Relaxed point defects in SrCa2B12O21 (Pmn21)

Each is one defect in a periodic cell, named by the atoms that it adds and removes. Nearby atoms may have rearranged, and its site needn't be the most stable one. Unless it was free, the lattice is the bulk crystal's, which may come from another functional.

One Ca vacancy (B96Ca15O168Sr8, net moment 2 μB), relaxed in r2SCAN:
287
Lattice="0 -8.7771 0 0 -4.3885 8.4141 -31.9023 0 0" pbc="T T T"
B -27.844 -8.015 0.033
B -25.278 -8.01 0.024
B -17.273 -8.015 0.025
B -14.646 -8.023 0.033
B -6.608 -8.019 0.032
B -4.058 -8.015 0.032
Ca -10.613 -7.442 0.019
B -27.852 -3.626 0.033
B -25.301 -3.629 0.03
B -17.251 -3.636 0.03
B -14.637 -3.635 0.034
B -6.608 -3.631 0.032
B -4.057 -3.626 0.032
Ca -10.614 -3.052 0.018
O -17.432 -7.809 1.447
O -29.508 -5.993 1.437
O -23.652 -5.988 1.442
O -18.919 -5.996 1.439
O -12.988 -5.995 1.442
O -8.239 -5.988 1.444
O -2.4 -5.992 1.438
O -29.508 -1.604 1.437
O -23.667 -1.586 1.444
O -18.902 -1.593 1.444
O -12.988 -1.605 1.442
O -8.239 -1.6 1.443
O -2.4 -1.604 1.438
O -27.982 -7.784 1.459
O -25.141 -7.799 1.45
O -14.485 -7.805 1.457
O -6.743 -7.798 1.46
O -3.923 -7.784 1.458
O -27.985 -3.394 1.458
O -25.168 -3.391 1.459
O -17.404 -3.404 1.455
O -14.484 -3.416 1.457
O -6.744 -3.41 1.46
O -3.923 -3.396 1.458
O -21.285 -5.6 1.71
O -10.614 -5.629 1.67
O -0.003 -5.596 1.7
O -21.284 -1.241 1.681
O -10.614 -1.239 1.668
O -0.003 -1.205 1.698
O -30.39 -8.141 1.818
O -12.076 -8.139 1.823
O -9.155 -8.136 1.813
O -1.516 -8.14 1.818
O -30.392 -3.753 1.816
O -12.075 -3.751 1.82
O -1.515 -3.752 1.818
O -22.758 -3.735 1.8
O -19.809 -3.738 1.811
O -9.156 -3.747 1.813
O -22.743 -8.137 1.935
O -19.823 -8.141 1.958
B -29.209 -7.365 2.034
B -23.923 -7.363 2.035
B -18.64 -7.365 2.039
B -13.269 -7.369 2.037
B -7.966 -7.367 2.036
B -2.697 -7.365 2.035
Sr -15.957 -5.674 1.994
B -29.211 -2.977 2.034
B -23.944 -2.966 2.032
B -18.62 -2.97 2.034
B -13.267 -2.981 2.037
B -7.966 -2.979 2.036
B -2.697 -2.977 2.034
Sr -15.953 -1.269 1.992
B -30.598 -9.536 2.135
B -22.583 -9.525 2.144
B -19.985 -9.533 2.149
B -11.89 -9.545 2.136
B -9.339 -9.54 2.135
B -1.309 -9.536 2.135
Ca -26.559 -5.733 2.12
Ca -5.334 -5.729 2.122
B -11.891 -5.157 2.136
B -9.34 -5.151 2.136
B -30.598 -5.148 2.134
B -22.571 -5.137 2.124
B -19.998 -5.143 2.125
B -1.309 -5.147 2.135
Ca -26.568 -1.327 2.121
Ca -5.334 -1.341 2.122
O -28.947 -7.178 3.544
O -24.22 -7.154 3.549
O -13.549 -7.179 3.541
O -7.709 -7.183 3.547
O -2.959 -7.177 3.545
O -18.317 -7.149 3.543
O -28.954 -2.791 3.545
O -24.201 -2.794 3.549
O -18.338 -2.791 3.545
O -13.541 -2.793 3.543
O -7.709 -2.794 3.547
O -2.959 -2.789 3.544
O -30.444 -9.752 3.559
O -22.67 -9.81 3.567
O -19.899 -9.832 3.568
O -12.022 -9.775 3.562
O -9.204 -9.761 3.563
O -1.465 -9.753 3.559
O -30.441 -5.363 3.558
O -19.853 -5.362 3.56
O -12.026 -5.386 3.562
O -9.204 -5.372 3.564
O -1.465 -5.364 3.559
O -22.716 -5.346 3.562
O -26.573 -7.558 3.762
O -15.945 -7.595 3.793
O -5.334 -7.542 3.772
O -15.938 -3.175 3.802
O -5.334 -3.154 3.772
O -26.581 -3.141 3.77
O -28.037 -9.424 3.927
O -25.076 -9.415 3.896
O -17.498 -9.41 3.905
O -14.428 -9.423 3.922
O -6.792 -9.424 3.917
O -3.873 -9.421 3.926
O -28.032 -5.032 3.923
O -25.126 -5.019 3.933
O -17.447 -5.014 3.937
O -14.435 -5.03 3.921
O -6.792 -5.035 3.917
O -3.873 -5.033 3.927
B -29.23 -10.191 4.141
B -23.91 -10.211 4.148
B -18.654 -10.216 4.149
B -13.247 -10.196 4.139
B -7.982 -10.192 4.14
B -2.68 -10.19 4.14
Sr -0.001 -7.5 4.095
Ca -21.288 -7.37 4.121
B -29.225 -5.801 4.139
B -13.253 -5.805 4.138
B -7.982 -5.803 4.14
B -2.68 -5.801 4.14
Sr -0.002 -3.112 4.095
B -27.851 -8.019 4.239
B -25.293 -8.017 4.233
B -17.256 -8.021 4.234
B -14.637 -8.029 4.238
B -6.608 -8.019 4.239
B -4.058 -8.015 4.239
Ca -10.614 -7.442 4.226
B -23.939 -5.794 4.155
B -18.626 -5.796 4.153
B -27.854 -3.624 4.237
B -25.309 -3.615 4.249
B -14.635 -3.633 4.238
B -6.608 -3.631 4.239
B -4.057 -3.626 4.239
Ca -10.613 -3.053 4.226
B -17.241 -3.621 4.25
Ca -21.283 -3.209 4.315
O -29.509 -10.382 5.645
O -12.987 -10.383 5.649
O -2.399 -10.381 5.645
O -29.507 -5.991 5.644
O -23.68 -5.995 5.645
O -18.891 -6.001 5.642
O -12.989 -5.993 5.648
O -2.399 -5.992 5.645
O -23.653 -10.372 5.654
O -18.915 -10.38 5.653
O -8.239 -10.376 5.65
O -27.983 -7.782 5.663
O -25.169 -7.813 5.662
O -17.4 -7.817 5.658
O -14.485 -7.806 5.661
O -6.743 -7.798 5.667
O -3.923 -7.784 5.665
O -8.239 -5.988 5.651
O -27.987 -3.399 5.664
O -25.184 -3.371 5.672
O -17.387 -3.386 5.669
O -14.481 -3.42 5.663
O -6.744 -3.41 5.667
O -3.923 -3.395 5.665
O -10.614 -10.016 5.876
O -0.003 -9.982 5.906
O -21.285 -5.591 5.857
O -10.615 -5.629 5.877
O -0.002 -5.595 5.907
O -21.284 -10.022 5.953
O -30.39 -8.141 6.025
O -22.747 -8.126 5.971
O -19.817 -8.13 5.977
O -12.076 -8.139 6.031
O -9.155 -8.135 6.021
O -1.516 -8.14 6.025
O -30.393 -3.751 6.026
O -22.801 -3.773 5.989
O -19.767 -3.777 5.998
O -1.516 -3.752 6.025
O -12.074 -3.749 6.032
O -9.156 -3.747 6.021
B -29.211 -11.755 6.242
B -13.268 -11.758 6.246
B -7.966 -11.756 6.244
B -2.697 -11.754 6.241
Sr -15.945 -10.055 6.21
B -29.209 -7.364 6.24
B -23.946 -7.361 6.226
B -18.618 -7.362 6.226
B -13.269 -7.369 6.244
B -7.966 -7.367 6.244
B -2.697 -7.365 6.242
Sr -15.951 -5.665 6.204
B -23.94 -11.754 6.258
B -18.624 -11.76 6.259
Ca -26.57 -10.122 6.344
Ca -5.334 -10.118 6.329
B -30.598 -9.536 6.342
B -22.587 -9.513 6.345
B -19.98 -9.518 6.346
B -11.89 -9.545 6.344
B -9.339 -9.539 6.343
B -1.309 -9.535 6.342
Ca -26.566 -5.724 6.331
Ca -5.334 -5.729 6.329
B -11.891 -5.156 6.344
B -9.34 -5.151 6.343
B -30.598 -5.147 6.342
B -1.308 -5.147 6.342
B -22.556 -5.134 6.369
B -20.013 -5.14 6.369
O -13.552 -11.567 7.749
O -24.192 -11.549 7.746
O -18.352 -11.548 7.742
O -24.213 -7.193 7.743
O -18.329 -7.189 7.738
O -13.548 -7.178 7.749
O -28.944 -11.566 7.751
O -7.709 -11.571 7.754
O -2.959 -11.566 7.752
O -30.443 -9.754 7.766
O -12.024 -9.778 7.77
O -9.204 -9.761 7.77
O -1.465 -9.752 7.766
O -22.759 -9.619 7.768
O -19.81 -9.63 7.767
O -28.949 -7.176 7.751
O -7.708 -7.183 7.754
O -2.959 -7.177 7.752
O -30.44 -5.362 7.766
O -22.695 -5.428 7.76
O -19.874 -5.444 7.759
O -12.027 -5.385 7.77
O -9.204 -5.372 7.771
O -1.465 -5.364 7.766
O -15.953 -11.964 8.016
O -26.567 -11.93 7.984
O -5.334 -11.931 7.979
O -15.942 -7.58 8.008
O -26.578 -7.544 7.977
O -5.334 -7.542 7.98
O -28.037 -9.421 8.135
O -14.429 -9.418 8.132
O -6.792 -9.424 8.124
O -3.873 -9.421 8.133
O -28.03 -5.033 8.136
O -25.096 -5.024 8.104
O -17.478 -5.021 8.112
O -14.436 -5.03 8.132
O -6.792 -5.035 8.124
O -3.873 -5.032 8.134
O -25.126 -9.431 8.151
O -17.449 -9.427 8.152
Sr -0.002 -11.89 8.303
B -29.228 -10.191 8.348
B -13.25 -10.195 8.347
B -7.982 -10.192 8.347
B -2.68 -10.19 8.347
Sr -0.002 -7.5 8.301
B -29.226 -5.801 8.347
B -23.916 -5.808 8.332
B -18.65 -5.81 8.331
B -13.253 -5.804 8.346
B -7.982 -5.803 8.347
B -2.68 -5.801 8.347
B -23.91 -10.204 8.363
B -18.656 -10.206 8.361
Ca -21.285 -7.449 8.4
